Relaxed point defects in YTlTeSe (R3m)

Each is one defect in a periodic cell, named by the atoms that it adds and removes. Nearby atoms may have rearranged, and its site needn't be the most stable one. Unless it was free, the lattice is the bulk crystal's, which may come from another functional.

One interstitial H atom (HSe12Te12Tl12Y12, charge +1), loosely relaxed in r2SCAN+rVV10:
49
Lattice="-8.5496 2.4681 -7.8999 -2.1374 -8.6382 -7.8999 -10.687 1.234 7.8999" pbc="T T T"
Tl -10.677 -3.618 -12.218
Te -10.665 -6.113 -9.808
Te -6.457 -6.175 -9.741
Te -12.821 -2.521 -9.748
Te -8.577 -2.49 -9.748
Y -17.112 -4.934 -7.943
Y -10.705 -1.243 -7.911
Y -12.899 -4.94 -7.828
Y -8.509 -4.901 -7.844
Se -19.254 -3.705 -6.452
Se -8.587 -7.399 -6.431
Se -4.286 -7.403 -6.43
Se -14.999 -3.696 -6.414
Se -10.712 -3.721 -6.434
Se -6.4 -3.682 -6.408
Se -12.851 -0.003 -6.44
Se -8.565 0.003 -6.434
Tl -6.329 1.237 -4.374
Tl -8.582 -2.468 -4.164
Tl -4.276 -2.475 -4.166
Tl -10.748 1.218 -4.229
Tl -14.998 -6.167 -4.112
Tl -10.698 -6.162 -4.14
Tl -6.427 -6.174 -4.141
Tl -17.128 -2.484 -4.108
Tl -12.831 -2.456 -4.139
Tl -14.968 1.239 -4.133
Te -12.841 -4.931 -1.871
Te -8.558 -4.923 -1.865
Te -14.976 -1.231 -1.868
H -7.772 0.9 -1.873
Te -17.115 2.472 -1.871
Te -12.811 2.466 -1.85
Te -10.674 -1.201 -1.839
Te -6.46 -1.197 -1.846
Te -2.173 -1.239 -1.85
Y -14.981 -3.704 -0.033
Y -10.707 -3.702 -0.036
Y -6.432 -3.713 -0.009
Y -17.12 0.002 -0.034
Y -12.842 -0.004 -0.024
Y -4.291 0.01 0.004
Y -8.602 -0.073 0.126
Se -12.847 -2.47 1.457
Se -8.571 -2.516 1.507
Se -14.98 1.234 1.453
Se -10.723 1.228 1.503
Tl -10.721 -1.245 3.791
Y -10.711 1.23 7.865

One interstitial H atom (HSe23Te23Tl23Y23, charge -1), relaxed in r2SCAN+rVV10:
93
Lattice="-12.8244 2.4681 -7.8999 -10.687 -11.1062 0 -12.8244 4.9361 7.8999" pbc="T T T"
Y -12.815 2.466 -7.876
Se -25.647 -7.403 -6.403
Se -21.372 -7.421 -6.378
Se -19.234 -3.69 -6.387
Se -17.091 0.003 -6.415
Se -12.796 -0.017 -6.435
Tl -27.792 -6.079 -4.155
Tl -19.299 1.194 -4.164
Tl -14.881 1.207 -4.158
Tl -23.529 -6.192 -4.063
Tl -19.253 -6.156 -4.106
Tl -14.973 -6.158 -4.113
Tl -25.679 -2.529 -4.091
Tl -21.349 -2.437 -4.071
Tl -17.105 -2.42 -4.079
Tl -12.877 -2.429 -4.088
Tl -10.704 1.226 -4.099
Te -17.103 2.47 -2.127
Te -19.274 -8.617 -1.797
Te -14.969 -8.619 -1.812
Te -29.905 -4.985 -1.766
Te -25.688 -5.002 -1.763
Te -8.552 -4.958 -1.81
Te -21.381 -4.926 -1.796
Te -17.119 -4.91 -1.811
Te -12.852 -4.918 -1.811
Te -23.555 -1.267 -1.824
Te -27.804 -1.223 -1.818
Te -19.216 -1.187 -1.766
Te -15.002 -1.17 -1.765
Te -10.688 -1.249 -1.813
Te -6.406 -1.233 -1.831
Te -25.627 2.474 -1.825
Te -21.31 2.461 -1.776
Te -12.882 2.467 -1.763
Y -17.117 -7.385 0.025
Y -12.833 -7.389 0.032
Y -27.794 -3.667 0.028
Y -23.556 -3.745 0.041
Y -10.694 -3.725 0.025
Y -6.417 -3.701 0.014
Y -14.993 -3.643 0.04
Y -29.94 0.011 0.023
Y -25.667 0.018 0.024
Y -21.424 -0.028 0.023
Y -12.793 -0.018 0.04
Y -8.543 0.001 0.018
Y -4.276 0.011 0.024
Y -27.778 3.7 0.006
Y -23.459 3.686 0.033
Y -21.427 -7.398 0.054
Y -8.55 -7.407 0.056
Y -32.037 -3.743 0.064
Y -19.234 -3.662 0.054
Y -17.108 0.266 0.094
Y -19.011 3.567 0.09
Y -15.2 3.564 0.091
H -17.1 2.467 0.627
Se -23.598 -6.214 1.5
Se -19.252 -6.161 1.511
Se -10.693 -6.178 1.528
Se -14.98 -6.131 1.469
Se -21.415 -2.501 1.513
Se -12.809 -2.496 1.519
Se -8.566 -2.481 1.472
Se -29.933 -2.438 1.52
Se -25.651 -2.438 1.511
Se -17.11 -2.382 1.503
Se -27.802 1.245 1.503
Se -23.544 1.227 1.52
Se -10.653 1.23 1.516
Se -6.41 1.243 1.498
Se -21.3 4.879 1.507
Se -19.392 1.141 1.608
Se -14.823 1.152 1.615
Se -17.102 5.1 1.614
Tl -21.412 -4.966 3.774
Tl -29.967 -4.907 3.791
Tl -25.625 -4.9 3.789
Tl -17.114 -4.944 3.799
Tl -19.256 -1.299 3.787
Tl -14.945 -1.266 3.78
Tl -23.522 -1.221 3.794
Tl -10.647 -1.23 3.816
Tl -21.406 2.466 3.787
Tl -17.107 2.466 3.755
Tl -12.776 2.481 3.787
Tl -8.513 2.458 3.817
Te -23.505 -3.69 6.108
Te -19.252 -3.738 6.113
Te -17.108 0.003 6.066
Te -14.961 3.707 6.069
Te -10.658 3.693 6.105

One interstitial H atom (HSe23Te23Tl23Y23, atomic moments summing to 0.6 μB), relaxed in r2SCAN+rVV10:
93
Lattice="-12.8244 2.4681 -7.8999 -10.687 -11.1062 0 -12.8244 4.9361 7.8999" pbc="T T T"
Se -21.37 -7.402 -6.428
Se -19.238 -3.707 -6.424
Se -17.095 -0.002 -6.414
Se -12.817 -0.002 -6.422
Tl -23.508 -6.084 -4.204
Tl -19.251 1.227 -4.151
Tl -14.968 1.228 -4.184
Tl -10.614 1.198 -4.205
Tl -27.78 -6.158 -4.144
Tl -19.234 -6.176 -4.144
Tl -14.96 -6.171 -4.145
Tl -25.653 -2.469 -4.136
Tl -21.37 -2.462 -4.139
Tl -17.114 -2.477 -4.147
Tl -12.816 -2.466 -4.143
Te -12.71 2.537 -1.973
Te -14.985 -1.237 -1.856
Te -17.107 2.449 -1.86
Te -19.236 -8.64 -1.84
Te -14.962 -8.644 -1.846
Te -25.643 -4.976 -1.833
Te -29.925 -4.942 -1.847
Te -21.368 -4.939 -1.843
Te -17.105 -4.939 -1.843
Te -12.832 -4.93 -1.848
Te -8.556 -4.929 -1.843
Te -27.783 -1.255 -1.818
Te -23.515 -1.245 -1.84
Te -19.236 -1.233 -1.835
Te -10.725 -1.203 -1.831
Te -6.434 -1.229 -1.816
Te -25.656 2.457 -1.836
Te -21.38 2.458 -1.845
H -14.32 1.604 -0.839
Y -21.342 -7.386 0.029
Y -17.093 -7.404 0.001
Y -12.825 -7.396 -0.006
Y -8.551 -7.398 -0.007
Y -32.05 -3.701 0.001
Y -27.773 -3.737 0.007
Y -23.513 -3.725 -0.001
Y -19.232 -3.694 0.004
Y -14.963 -3.693 0
Y -10.707 -3.673 -0.007
Y -6.42 -3.701 0.007
Y -29.92 -0.012 0.009
Y -25.646 -0.012 0.01
Y -21.373 -0.006 0.004
Y -17.094 0.004 0.017
Y -8.578 0.009 0.011
Y -4.283 0.002 0.008
Y 0 0 0.001
Y -12.911 0.079 -0.009
Y -14.934 3.589 -0.01
Y -27.787 3.696 0.003
Y -23.509 3.694 -0.003
Y -19.225 3.692 -0.008
Se -12.82 -9.866 1.478
Se -23.508 -6.206 1.466
Se -19.216 -6.163 1.489
Se -14.955 -6.167 1.473
Se -10.689 -6.153 1.464
Se -29.913 -2.485 1.484
Se -25.639 -2.488 1.481
Se -21.374 -2.477 1.478
Se -17.096 -2.467 1.476
Se -8.563 -2.466 1.479
Se -12.84 -2.436 1.455
Se -27.782 1.229 1.483
Se -23.507 1.23 1.481
Se -19.237 1.231 1.474
Se -10.72 1.25 1.472
Se -6.417 1.236 1.481
Se -21.359 4.926 1.466
Se -17.075 4.893 1.456
Se -15.013 1.198 1.66
Tl -25.648 -4.963 3.742
Tl -10.709 -1.236 3.749
Tl -29.906 -4.956 3.753
Tl -21.378 -4.943 3.755
Tl -17.08 -4.929 3.761
Tl -14.963 -1.266 3.779
Tl -23.512 -1.237 3.754
Tl -19.236 -1.228 3.751
Tl -21.386 2.477 3.77
Tl -17.13 2.467 3.779
Tl -12.827 2.466 3.782
Tl -8.554 2.462 3.759
Te -23.516 -3.706 6.055
Te -19.237 -3.704 6.055
Te -17.104 -0.008 6.068
Te -14.972 3.696 6.065
Te -10.684 3.701 6.067
